Relaxed structures: P41212 Ti5Si4(001) on F-43m BAs(100)

1 cell of Ti5Si4(001) on 4 of BAs(100), with [100] along [011]; the film is strained by +1.2% and +1.2% in the plane and −0.4% along its normal. The learned potential PET-MAD placed the film on the substrate, for up to three pairs of terminations. DFT then relaxed up to 6 Å on each side of the interface, with the rest of the substrate held and the rest of the film rigid, and the same atoms of each slab alone.

The strained slab of P41212 Ti5Si4(001) alone (16 Si and 20 Ti atoms), relaxed in r2SCAN+rVV10:
36
Lattice="6.7606 0 0 0 6.7606 0 0 0 25.6" pbc="T T F"
Si 6.654 5.218 6.994
Ti 6.397 1.115 7.737
Ti 1.669 3.371 7.689
Si 2.102 0.933 8.364
Ti 4.375 5.711 8.425
Si 6.056 3.638 8.662
Ti 4.112 2.207 9.23
Ti 0.783 5.674 9.363
Si 2.778 4.283 9.848
Si 5.58 0.369 10.042
Ti 0.765 2.322 10.377
Ti 3.003 0.081 10.741
Ti 5.18 4.669 11.17
Si 3.164 2.609 11.549
Si 0.452 6.682 11.754
Ti 5.183 1.327 12.338
Ti 1.851 4.698 12.252
Si 6.593 3.291 12.862
Si 3.864 6.009 13.046
Ti 1.857 1.304 13.421
Ti 4.04 3.498 13.805
Ti 6.247 5.688 14.202
Si 1.498 3.706 14.568
Si 4.261 0.934 14.732
Ti 6.214 2.362 15.291
Ti 2.825 5.682 15.359
Si 0.855 0.332 15.919
Si 4.914 4.375 16.074
Ti 2.837 2.376 16.318
Ti 0.645 4.579 16.868
Ti 5.226 0.038 17.119
Si 0.53 2.007 17.664
Si 3.199 4.659 17.756
Ti 1.894 6.71 18.244
Ti 5.292 3.307 18.323
Si 3.72 1.496 18.619

The interface (40 As, 40 B, 16 Si and 20 Ti atoms), relaxed in r2SCAN+rVV10:
116
Lattice="6.7606 0 0 0 6.7606 0 0 0 50.4" pbc="T T F"
As 3.379 2.132 7.19
As 3.378 4.646 7.191
B 2.387 1.756 8.928
B 4.371 1.759 8.931
B 2.39 5.006 8.934
B 4.367 5.01 8.935
As 1.796 0.002 9.811
As 4.967 0.004 9.808
As 1.741 3.38 9.946
As 5.02 3.385 9.945
B 0 0.001 10.954
B 0 3.382 11.066
B 3.382 0.001 11.185
B 3.381 3.38 11.248
As 0.001 1.676 12.251
As 0.001 5.089 12.251
As 3.381 1.679 12.356
As 3.381 5.082 12.356
B 1.69 1.69 13.494
B 5.07 1.69 13.494
B 1.69 5.07 13.494
B 5.07 5.07 13.494
As 1.69 0 14.689
As 5.07 0 14.689
As 1.69 3.38 14.689
As 5.07 3.38 14.689
B 0 0 15.884
B 3.38 0 15.884
B 0 3.38 15.884
B 3.38 3.38 15.884
As 0 1.69 17.08
As 3.38 1.69 17.08
As 0 5.07 17.08
As 3.38 5.07 17.08
B 1.69 1.69 18.275
B 5.07 1.69 18.275
B 1.69 5.07 18.275
B 5.07 5.07 18.275
As 1.69 0 19.47
As 5.07 0 19.47
As 1.69 3.38 19.47
As 5.07 3.38 19.47
B 0 0 20.665
B 3.38 0 20.665
B 0 3.38 20.665
B 3.38 3.38 20.665
As 0 1.69 21.86
As 3.38 1.69 21.86
As 0 5.07 21.86
As 3.38 5.07 21.86
B 1.69 1.69 23.055
B 5.07 1.69 23.055
B 1.69 5.07 23.055
B 5.07 5.07 23.055
As 1.69 0 24.25
As 5.07 0 24.25
As 1.69 3.38 24.25
As 5.07 3.38 24.25
B 0 0 25.445
B 3.38 0 25.445
B 0 3.38 25.445
B 3.38 3.38 25.445
As 0 1.692 26.63
As 3.391 1.688 26.605
As 6.752 5.071 26.621
As 3.38 5.066 26.697
B 1.724 1.687 27.78
B 5.049 1.672 27.799
B 5.133 5.049 27.875
B 1.612 5.092 27.866
As 5.15 0.01 29.035
As 1.668 0.062 29.04
As 5.106 3.319 29.049
As 1.617 3.353 29.006
B 3.351 3.435 30.147
B 3.413 6.743 30.1
B 0.043 0.688 30.248
B 6.718 2.554 30.238
As 3.438 1.691 31.223
As 3.59 5.136 31.452
Ti 1.409 3.611 31.713
Si 0.624 6.313 32.094
Ti 5.885 1.669 32.26
Si 3.894 3.236 33.197
Ti 5.68 4.852 33.211
Ti 2.233 1.461 33.405
Si 4.385 0.146 33.971
Si 0.389 2.929 34.019
Ti 2.318 4.924 34.249
Ti 0.155 0.271 34.726
Ti 4.794 2.396 35.35
Si 2.67 0.411 35.626
Si 6.742 4.517 35.708
Ti 1.371 2.455 36.338
Ti 4.761 5.877 36.287
Si 3.344 3.859 36.909
Si 6.116 1.083 37.083
Ti 1.358 5.877 37.463
Ti 3.55 1.289 37.856
Ti 5.751 3.52 38.239
Si 3.747 5.524 38.597
Si 0.993 1.507 38.804
Ti 2.417 3.456 39.317
Ti 5.751 0.071 39.368
Si 0.391 4.869 39.956
Si 4.44 2.179 40.097
Ti 2.451 0.076 40.418
Ti 4.599 4.689 40.85
Ti 0.05 2.493 41.368
Si 4.865 0.501 41.72
Si 2.03 4.422 41.652
Ti 3.444 2.517 42.426
Ti 0.033 5.824 42.363
Si 1.588 0.93 42.85
Ti 3.401 5.867 43.15
Si 5.28 4.02 43.251

The strained slab of P41212 Ti5Si4(001) alone (16 Si and 20 Ti atoms), relaxed in r2SCAN+rVV10:
36
Lattice="6.7606 0 0 0 6.7606 0 0 0 25.6" pbc="T T F"
Ti 1.344 3.733 7.135
Si 0.829 6.202 7.566
Ti 5.817 1.506 7.731
Si 3.819 3.259 7.886
Ti 2.253 1.362 8.437
Ti 5.704 4.764 8.55
Si 4.348 0.034 9.148
Si 0.427 2.834 9.29
Ti 2.33 4.771 9.528
Ti 0.135 0.244 10.014
Ti 4.761 2.419 10.446
Si 2.656 0.417 10.783
Si 6.724 4.458 10.975
Ti 4.746 5.859 11.502
Ti 1.369 2.43 11.602
Si 3.339 3.837 12.094
Si 6.07 1.099 12.286
Ti 1.336 5.864 12.664
Ti 3.529 1.276 13.058
Ti 5.729 3.507 13.44
Si 3.726 5.511 13.799
Si 0.971 1.494 14.005
Ti 2.395 3.443 14.518
Ti 5.73 0.058 14.57
Si 0.369 4.856 15.158
Si 4.419 2.166 15.299
Ti 2.43 0.063 15.62
Ti 4.577 4.676 16.052
Ti 0.029 2.48 16.57
Si 4.843 0.488 16.922
Si 2.009 4.409 16.854
Ti 3.422 2.504 17.628
Ti 0.012 5.811 17.565
Si 1.567 0.917 18.052
Ti 3.379 5.854 18.352
Si 5.259 4.007 18.453

The interface (40 As, 40 B, 16 Si and 20 Ti atoms), relaxed in r2SCAN+rVV10:
116
Lattice="6.7606 0 0 0 6.7606 0 0 0 50.4" pbc="T T F"
B 3.373 3.38 7.44
B 3.384 0 7.669
As 0.004 2.063 8.339
As 0.002 4.701 8.341
As 3.384 1.738 8.522
As 3.382 5.024 8.522
B 1.58 1.749 9.674
B 5.19 1.747 9.677
B 1.578 5.013 9.676
B 5.188 5.011 9.678
As 1.65 0.001 10.807
As 5.112 0 10.809
As 1.713 3.381 10.916
As 5.05 3.379 10.917
B 0 0 12.046
B 3.38 0 12
B 0.001 3.38 12.071
B 3.381 3.38 12.094
As 0 1.69 13.243
As 3.38 1.69 13.243
As 0 5.07 13.243
As 3.38 5.07 13.243
B 1.69 1.69 14.438
B 5.07 1.69 14.438
B 1.69 5.07 14.438
B 5.07 5.07 14.438
As 1.69 0 15.633
As 5.07 0 15.633
As 1.69 3.38 15.633
As 5.07 3.38 15.633
B 0 0 16.828
B 3.38 0 16.828
B 0 3.38 16.828
B 3.38 3.38 16.828
As 0 1.69 18.023
As 3.38 1.69 18.023
As 0 5.07 18.023
As 3.38 5.07 18.023
B 1.69 1.69 19.218
B 5.07 1.69 19.218
B 1.69 5.07 19.218
B 5.07 5.07 19.218
As 1.69 0 20.414
As 5.07 0 20.414
As 1.69 3.38 20.414
As 5.07 3.38 20.414
B 0 0 21.609
B 3.38 0 21.609
B 0 3.38 21.609
B 3.38 3.38 21.609
As 0 1.69 22.804
As 3.38 1.69 22.804
As 0 5.07 22.804
As 3.38 5.07 22.804
B 1.69 1.69 23.999
B 5.07 1.69 23.999
B 1.69 5.07 23.999
B 5.07 5.07 23.999
As 1.69 0 25.194
As 5.07 0 25.194
As 1.69 3.38 25.194
As 5.07 3.38 25.194
B 3.386 3.38 26.373
B 6.757 3.377 26.376
B 0.001 6.759 26.397
B 3.378 6.753 26.392
As 3.387 1.703 27.566
As 6.756 1.707 27.587
As 3.396 5.046 27.586
As 6.748 5.048 27.579
B 1.685 5.006 28.728
B 1.706 1.742 28.765
B 5.056 1.722 28.759
B 5.082 5.012 28.814
As 1.748 6.729 29.819
As 5.018 0.02 29.929
As 5.098 3.342 30.052
As 1.665 3.385 30.082
B 3.348 6.693 31.005
B 3.442 3.433 31.246
Si 0.08 0.385 31.457
Ti 6.659 2.991 32.066
Ti 2.065 5.214 32.072
Ti 4.425 0.638 32.72
Si 2.396 2.576 32.839
Si 6.366 5.411 33.101
Ti 4.346 4.02 33.542
Ti 1.005 0.683 33.774
Si 3.01 6.057 34.326
Si 5.772 2.122 34.386
Ti 1.083 4.051 34.759
Ti 3.235 1.854 35.172
Ti 5.445 6.441 35.562
Si 3.436 4.373 35.944
Si 0.689 1.681 36.128
Ti 5.444 3.083 36.719
Ti 2.105 6.463 36.676
Si 0.095 5.042 37.259
Si 4.127 1 37.442
Ti 2.12 3.055 37.818
Ti 4.303 5.249 38.201
Ti 6.51 0.679 38.598
Si 1.761 5.457 38.965
Si 4.524 2.685 39.128
Ti 6.477 4.113 39.687
Ti 3.088 0.673 39.755
Si 1.117 2.083 40.315
Si 5.177 6.126 40.471
Ti 3.1 4.127 40.715
Ti 0.908 6.33 41.265
Ti 5.488 1.789 41.516
Si 0.793 3.758 42.06
Si 3.462 6.41 42.152
Ti 2.156 1.7 42.641
Ti 5.555 5.058 42.72
Si 3.983 3.247 43.016
